Relaxed structures from a DFT study of SiH3(NMe2) adsorbed on hydroxylated monoclinic ZrO2(-111), with 4.5 bridging OH per nm²

They can include metastable forms and reference structures, such as a clean host or a free molecule. Learned potentials proposed many of the starting structures, and made any amorphous part.

A slab (C2H21NO78SiZr36), relaxed in r2SCAN+rVV10 with the first 45 atoms held:
139
Lattice="11.9703 0 0 -4.9808 11.1149 0 0 0 31" pbc="T T F"
H 0.136 2.003 5.001
H 6.455 5.707 5.001
H 0.808 9.414 5
H 7.439 2.711 5.131
H 1.79 6.416 5.131
H -3.862 10.115 5.135
O -0.314 2.757 5.399
O 6.005 6.461 5.4
O 0.357 10.167 5.4
O 7.946 3.331 5.665
O 2.297 7.037 5.664
O -3.355 10.739 5.665
O 10.665 0.424 6.316
O 5.014 4.129 6.315
O -0.636 7.834 6.316
O 4.149 0.677 6.63
O 8.146 0.699 6.563
Zr 9.684 2.355 6.648
O -1.501 4.382 6.631
O 2.496 4.404 6.561
Zr 4.033 6.059 6.648
O -3.155 8.109 6.562
O 4.819 8.087 6.63
Zr -1.617 9.764 6.647
Zr 3.741 2.632 7.046
Zr -1.91 6.337 7.046
Zr 4.411 10.042 7.046
Zr 6.226 0.108 7.101
Zr 0.575 3.813 7.1
Zr 6.894 7.518 7.101
O 1.75 2.014 7.175
O 8.07 5.719 7.178
O 2.42 9.424 7.178
Zr 0.501 0.4 7.405
Zr 6.821 4.106 7.405
Zr 1.17 7.811 7.405
O 5.89 2.14 7.743
O 0.24 5.845 7.743
O 6.559 9.55 7.743
O -0.659 2.231 8.026
O 5.661 5.936 8.027
O 0.011 9.641 8.027
O 8.57 3.07 8.241
O 2.919 6.775 8.241
O -2.731 10.48 8.24
O 3.803 3.021 8.976
O -1.86 6.712 8.992
O 4.474 10.427 8.993
O 6.691 0.191 9.316
O 1.023 3.904 9.307
O 7.355 7.601 9.331
O 0.24 0.313 9.546
O 6.569 4.022 9.548
O 0.91 7.729 9.543
Zr 5.566 2.024 9.834
Zr -0.095 5.741 9.843
Zr 6.217 9.451 9.881
O 4.244 0.464 10.005
O -1.407 4.17 10.041
O 4.913 7.874 10.012
Zr -0.278 2.336 10.157
Zr 6.042 6.045 10.172
Zr 0.391 9.754 10.163
Zr 8.619 3.554 10.287
Zr 2.968 7.265 10.254
Zr -2.68 10.957 10.25
O 9.747 1.738 10.442
O 4.093 5.436 10.416
O -1.562 9.13 10.409
Zr 8.458 0.149 10.597
Zr 2.774 3.874 10.556
Zr -2.882 7.567 10.594
O 1.788 1.876 10.847
O 8.099 5.567 10.911
O 2.451 9.287 10.886
O 7.296 1.989 11.102
O 1.644 5.705 11.097
O -3.997 9.403 11.127
O 4.534 2.892 11.41
O -1.114 6.59 11.451
O 5.228 10.302 11.482
O -0.213 2.813 12.19
O 6.102 6.555 12.195
O 0.439 10.242 12.179
O 3.332 7.343 12.383
O -2.325 11.062 12.386
O 8.966 3.658 12.494
O 8.153 0.066 12.692
O 2.456 3.767 12.65
O -3.215 7.453 12.705
Zr 1.549 1.765 12.984
Zr 2.175 9.195 13.011
Zr 7.839 5.481 13.057
O 0.245 0.187 13.309
Zr 7.649 2.043 13.31
Zr 4.551 3.265 13.345
O 6.545 3.889 13.291
Zr 2.145 5.806 13.31
O 0.935 7.605 13.275
Zr -3.56 9.494 13.336
Zr -1.068 6.995 13.384
Zr 5.256 10.669 13.529
O 5.738 1.48 13.746
Zr -1.202 3.672 13.773
O 0.2 5.244 13.827
O 4.174 5.223 13.815
Zr 4.971 7.256 13.771
O -1.47 8.934 13.78
O 6.479 8.907 13.846
Zr -0.701 10.954 13.779
O 9.784 1.682 13.994
O 3.298 1.768 14.115
O 3.969 9.136 14.069
O -2.319 5.465 14.152
O 0.578 2.656 14.636
O 1.066 10.032 14.741
O 6.675 6.288 14.77
O 2.998 6.848 15.035
O -2.631 10.546 15.024
H 7.886 0.86 15.079
H 8.095 2.918 15.07
H 1.609 10.734 15.137
H 1.904 0.186 15.422
H 0.981 3.04 15.417
H 6.441 5.558 15.353
H 2.542 7.606 15.42
Si 9.124 1.712 15.662
N 10.055 0.116 15.943
O 10.28 3.075 15.908
H -0.011 1.012 15.95
H 3.333 10.126 16.403
C 11.386 0.302 16.544
H 9.909 3.716 16.521
H 6.937 10.46 16.583
H 4.85 9.32 16.805
C 4.338 10.287 16.79
H 8.522 1.845 17.039
H 11.306 0.69 17.569
H 4.263 10.656 17.821

A slab (C2H21NO78SiZr36), relaxed in r2SCAN+rVV10 with the first 45 atoms held:
139
Lattice="11.9703 0 0 -4.9808 11.1149 0 0 0 31" pbc="T T F"
H 0.136 2.003 5.001
H 6.455 5.707 5.001
H 0.808 9.414 5
H 7.439 2.711 5.131
H 1.79 6.416 5.131
H -3.862 10.115 5.135
O -0.314 2.757 5.399
O 6.005 6.461 5.4
O 0.357 10.167 5.4
O 7.946 3.331 5.665
O 2.297 7.037 5.664
O -3.355 10.739 5.665
O 10.665 0.424 6.316
O 5.014 4.129 6.315
O -0.636 7.834 6.316
O 4.149 0.677 6.63
O 8.146 0.699 6.563
Zr 9.684 2.355 6.648
O -1.501 4.382 6.631
O 2.496 4.404 6.561
Zr 4.033 6.059 6.648
O -3.155 8.109 6.562
O 4.819 8.087 6.63
Zr -1.617 9.764 6.647
Zr 3.741 2.632 7.046
Zr -1.91 6.337 7.046
Zr 4.411 10.042 7.046
Zr 6.226 0.108 7.101
Zr 0.575 3.813 7.1
Zr 6.894 7.518 7.101
O 1.75 2.014 7.175
O 8.07 5.719 7.178
O 2.42 9.424 7.178
Zr 0.501 0.4 7.405
Zr 6.821 4.106 7.405
Zr 1.17 7.811 7.405
O 5.89 2.14 7.743
O 0.24 5.845 7.743
O 6.559 9.55 7.743
O -0.659 2.231 8.026
O 5.661 5.936 8.027
O 0.011 9.641 8.027
O 8.57 3.07 8.241
O 2.919 6.775 8.241
O -2.731 10.48 8.24
O 3.803 3.022 8.976
O -1.86 6.713 8.991
O 4.475 10.427 8.994
O 6.691 0.191 9.316
O 1.023 3.905 9.307
O 7.355 7.602 9.332
O 0.24 0.313 9.546
O 6.568 4.021 9.548
O 0.909 7.729 9.543
Zr 5.565 2.025 9.835
Zr -0.096 5.741 9.841
Zr 6.216 9.452 9.881
O 4.244 0.464 10.001
O -1.408 4.17 10.037
O 4.913 7.873 10.012
Zr -0.278 2.337 10.158
Zr 6.041 6.044 10.174
Zr 0.391 9.755 10.162
Zr -2.679 10.959 10.248
Zr 8.62 3.553 10.286
Zr 2.969 7.266 10.254
O 9.749 1.736 10.444
O 4.093 5.436 10.416
O -1.562 9.13 10.412
Zr 8.459 0.147 10.598
Zr 2.774 3.874 10.556
Zr -2.884 7.567 10.593
O 1.788 1.878 10.845
O 8.099 5.568 10.911
O 2.451 9.289 10.884
O 7.299 1.987 11.098
O 1.643 5.706 11.095
O -3.997 9.406 11.127
O 4.526 2.885 11.414
O -1.118 6.588 11.449
O 5.23 10.295 11.488
O -0.211 2.821 12.189
O 6.094 6.55 12.199
O 0.442 10.247 12.179
O 3.327 7.349 12.38
O -2.318 11.069 12.384
O 8.979 3.659 12.493
O 8.155 0.063 12.693
O 2.453 3.769 12.652
O -3.217 7.458 12.705
Zr 1.553 1.772 12.982
Zr 2.179 9.195 13.01
Zr 7.834 5.471 13.056
O 6.543 3.889 13.234
O 0.245 0.194 13.292
Zr 7.648 2.042 13.303
Zr 4.554 3.275 13.349
Zr 2.139 5.811 13.302
O 0.929 7.61 13.267
Zr -3.555 9.505 13.326
Zr -1.071 6.999 13.379
Zr 5.263 10.673 13.535
O 5.74 1.486 13.749
Zr -1.205 3.676 13.772
O 0.191 5.249 13.824
O 4.172 5.237 13.79
Zr 4.967 7.245 13.781
O -1.473 8.939 13.784
Zr -0.697 10.96 13.778
O 6.501 8.921 13.905
O 9.787 1.681 13.993
O 3.3 1.772 14.115
O 3.981 9.128 14.065
O -2.33 5.48 14.163
O 0.573 2.654 14.636
O 1.069 10.034 14.741
O 6.688 6.277 14.766
O 2.985 6.846 15.03
O -2.637 10.552 15.024
H 7.883 0.863 15.071
H 8.093 2.922 15.054
H 1.609 10.738 15.136
H 7.2 6.854 15.341
H 1.898 0.194 15.417
H 0.975 3.037 15.417
H 2.529 7.601 15.418
Si 9.114 1.721 15.656
N 10.046 0.125 15.946
O 10.272 3.083 15.905
H -0.018 1.016 15.95
H 3.322 10.138 16.412
C 11.376 0.313 16.548
H 9.889 3.727 16.508
H 6.923 10.47 16.595
H 4.839 9.335 16.817
C 4.327 10.303 16.797
H 8.508 1.857 17.03
H 11.295 0.709 17.57
H 4.254 10.676 17.827

A slab (C2H21NO78SiZr36), relaxed in r2SCAN+rVV10 with the first 45 atoms held:
139
Lattice="11.9703 0 0 -4.9808 11.1149 0 0 0 31" pbc="T T F"
H 0.136 2.003 5.001
H 6.455 5.707 5.001
H 0.808 9.414 5
H 7.439 2.711 5.131
H 1.79 6.416 5.131
H -3.862 10.115 5.135
O -0.314 2.757 5.399
O 6.005 6.461 5.4
O 0.357 10.167 5.4
O 7.946 3.331 5.665
O 2.297 7.037 5.664
O -3.355 10.739 5.665
O 10.665 0.424 6.316
O 5.014 4.129 6.315
O -0.636 7.834 6.316
O 4.149 0.677 6.63
O 8.146 0.699 6.563
Zr 9.684 2.355 6.648
O -1.501 4.382 6.631
O 2.496 4.404 6.561
Zr 4.033 6.059 6.648
O -3.155 8.109 6.562
O 4.819 8.087 6.63
Zr -1.617 9.764 6.647
Zr 3.741 2.632 7.046
Zr -1.91 6.337 7.046
Zr 4.411 10.042 7.046
Zr 6.226 0.108 7.101
Zr 0.575 3.813 7.1
Zr 6.894 7.518 7.101
O 1.75 2.014 7.175
O 8.07 5.719 7.178
O 2.42 9.424 7.178
Zr 0.501 0.4 7.405
Zr 6.821 4.106 7.405
Zr 1.17 7.811 7.405
O 5.89 2.14 7.743
O 0.24 5.845 7.743
O 6.559 9.55 7.743
O -0.659 2.231 8.026
O 5.661 5.936 8.027
O 0.011 9.641 8.027
O 8.57 3.07 8.241
O 2.919 6.775 8.241
O -2.731 10.48 8.24
O 3.791 3.008 8.992
O -1.846 6.716 8.991
O 4.467 10.429 8.977
O 6.673 0.202 9.305
O 1.039 3.888 9.331
O 7.354 7.599 9.31
O 0.253 0.319 9.546
O 6.562 4.024 9.544
O 0.905 7.716 9.545
Zr 5.555 2.035 9.844
Zr 6.224 9.441 9.833
Zr -0.084 5.729 9.854
O 4.241 0.464 10.032
O -1.399 4.169 10.018
O 4.915 7.875 10.019
Zr 0.404 9.739 10.149
Zr -0.28 2.33 10.183
Zr 6.033 6.043 10.167
Zr 8.621 3.558 10.256
Zr 2.963 7.275 10.274
Zr -2.671 10.957 10.283
O 9.741 1.733 10.412
O 4.084 5.429 10.418
O -1.557 9.132 10.437
Zr 8.414 0.16 10.569
Zr 2.775 3.862 10.597
Zr -2.869 7.561 10.57
O 1.794 1.843 10.93
O 8.105 5.589 10.887
O 2.449 9.295 10.858
O 7.298 2.002 11.099
O 1.646 5.699 11.123
O -4.01 9.398 11.088
O 4.54 2.896 11.445
O 5.21 10.326 11.408
O -1.099 6.588 11.462
O -0.221 2.823 12.204
O 6.092 6.508 12.188
O 0.427 10.229 12.152
O 8.989 3.656 12.388
O 3.325 7.354 12.402
O -2.326 10.995 12.533
O 8.103 0.071 12.662
O 2.437 3.755 12.704
O -3.144 7.497 12.689
Zr 7.826 5.487 13.022
Zr 1.538 1.757 13.069
Zr 2.15 9.245 13.093
O 0.246 0.175 13.324
Zr 7.802 2.107 13.318
O 6.592 3.906 13.281
Zr 2.114 5.803 13.327
O 0.903 7.575 13.303
Zr -3.631 9.464 13.281
Zr 5.224 10.674 13.349
Zr 4.579 3.288 13.384
Zr -1.059 6.942 13.414
O 6.419 8.873 13.656
O 9.836 1.529 13.791
O 5.852 1.558 13.798
Zr -1.344 3.537 13.787
O 4.174 5.231 13.81
Zr 4.952 7.267 13.769
Zr -0.438 11.051 13.81
O 0.169 5.205 13.874
O 3.329 1.768 14.148
O -2.329 5.453 14.09
O 3.994 9.185 14.127
O -1.544 8.933 14.212
O 1.146 10.046 14.613
O 6.734 6.328 14.748
O 0.384 2.575 14.776
O 8.67 3.153 15.033
O 3.014 6.868 15.044
H 0.903 3.159 15.339
H 7.277 6.901 15.303
H 8.223 3.91 15.428
H 2.614 7.664 15.411
O -3.452 9.799 15.394
H -1.185 10.651 15.727
H 0.562 8.977 15.753
H -0.039 6.636 16.032
Si -1.856 9.186 15.987
H -3.994 10.299 16.006
H -2.312 7.729 16.11
N -0.02 8.687 16.572
C 0.153 7.266 16.901
H 1.172 7.067 17.242
H -2.168 9.617 17.407
H 0.272 10.577 17.43
H -0.555 6.99 17.683
C 0.448 9.534 17.685
H 1.517 9.38 17.849
H -0.105 9.285 18.589

A slab (C2H21NO78SiZr36), relaxed in r2SCAN+rVV10 with the first 45 atoms held:
139
Lattice="11.9703 0 0 -4.9808 11.1149 0 0 0 31" pbc="T T F"
H 0.136 2.003 5.001
H 6.455 5.707 5.001
H 0.808 9.414 5
H 7.439 2.711 5.131
H 1.79 6.416 5.131
H -3.862 10.115 5.135
O -0.314 2.757 5.399
O 6.005 6.461 5.4
O 0.357 10.167 5.4
O 7.946 3.331 5.665
O 2.297 7.037 5.664
O -3.355 10.739 5.665
O 10.665 0.424 6.316
O 5.014 4.129 6.315
O -0.636 7.834 6.316
O 4.149 0.677 6.63
O 8.146 0.699 6.563
Zr 9.684 2.355 6.648
O -1.501 4.382 6.631
O 2.496 4.404 6.561
Zr 4.033 6.059 6.648
O -3.155 8.109 6.562
O 4.819 8.087 6.63
Zr -1.617 9.764 6.647
Zr 3.741 2.632 7.046
Zr -1.91 6.337 7.046
Zr 4.411 10.042 7.046
Zr 6.226 0.108 7.101
Zr 0.575 3.813 7.1
Zr 6.894 7.518 7.101
O 1.75 2.014 7.175
O 8.07 5.719 7.178
O 2.42 9.424 7.178
Zr 0.501 0.4 7.405
Zr 6.821 4.106 7.405
Zr 1.17 7.811 7.405
O 5.89 2.14 7.743
O 0.24 5.845 7.743
O 6.559 9.55 7.743
O -0.659 2.231 8.026
O 5.661 5.936 8.027
O 0.011 9.641 8.027
O 8.57 3.07 8.241
O 2.919 6.775 8.241
O -2.731 10.48 8.24
O 3.79 3.01 8.991
O -1.845 6.717 8.995
O 4.467 10.424 8.978
O 6.673 0.201 9.302
O 1.038 3.891 9.333
O 7.357 7.599 9.312
O 0.254 0.319 9.546
O 6.562 4.024 9.545
O 0.905 7.717 9.545
Zr 5.555 2.034 9.843
Zr 6.224 9.439 9.833
Zr -0.087 5.732 9.862
O 4.238 0.466 10.023
O -1.399 4.169 10.024
O 4.915 7.877 10.022
Zr 0.403 9.74 10.145
Zr -0.28 2.331 10.18
Zr 6.035 6.043 10.165
Zr 8.62 3.555 10.257
Zr 2.963 7.273 10.273
Zr -2.671 10.96 10.28
O 9.74 1.733 10.403
O 4.082 5.43 10.415
O -1.555 9.134 10.442
Zr 8.416 0.162 10.568
Zr 2.774 3.862 10.598
Zr -2.861 7.557 10.579
O 1.79 1.845 10.929
O 8.11 5.587 10.887
O 2.447 9.296 10.86
O 7.295 1.998 11.096
O 1.646 5.7 11.128
O -4.009 9.395 11.089
O 4.538 2.894 11.445
O 5.225 10.344 11.409
O -1.094 6.589 11.478
O 0.436 10.26 12.143
O -0.226 2.805 12.208
O 6.09 6.5 12.18
O 8.981 3.638 12.383
O 3.324 7.359 12.4
O -2.344 11.008 12.52
O 8.109 0.072 12.659
O 2.434 3.753 12.707
O -3.143 7.49 12.705
Zr 7.824 5.479 13.016
Zr 1.534 1.758 13.076
Zr 2.153 9.251 13.085
Zr 7.798 2.103 13.32
O 6.588 3.906 13.287
Zr 2.114 5.805 13.328
O 0.907 7.584 13.32
Zr -3.631 9.461 13.267
O 0.262 0.163 13.411
Zr 4.577 3.285 13.384
Zr -1.061 6.938 13.447
Zr 5.226 10.671 13.355
O 6.407 8.867 13.622
O 9.836 1.525 13.796
O 5.849 1.565 13.798
Zr -1.348 3.526 13.791
O 4.175 5.23 13.801
Zr 4.951 7.265 13.76
Zr -0.441 11.046 13.798
O 0.176 5.211 13.89
O -2.332 5.422 14.066
O -1.485 8.997 14.118
O 3.991 9.19 14.131
O 3.328 1.76 14.15
O 1.158 10.08 14.603
O 6.739 6.342 14.743
O 0.386 2.592 14.779
O 8.664 3.145 15.036
O 3.031 6.865 15.042
H 7.288 6.965 15.234
H 0.9 3.193 15.327
H 8.217 3.904 15.427
H 2.635 7.662 15.411
O -3.463 9.392 15.412
H 0.688 8.995 15.746
H -1.925 7.476 15.807
H -1.294 10.565 15.775
Si -1.757 9.018 15.905
H 0.29 6.635 16.122
H -4.062 9.678 16.105
N 0.102 8.698 16.558
C 0.356 7.312 16.974
H 0.232 10.644 17.335
H 1.352 7.217 17.414
H -2.148 9.169 17.364
C 0.461 9.627 17.645
H -0.394 7.019 17.71
H 1.528 9.552 17.864
H -0.117 9.382 18.535
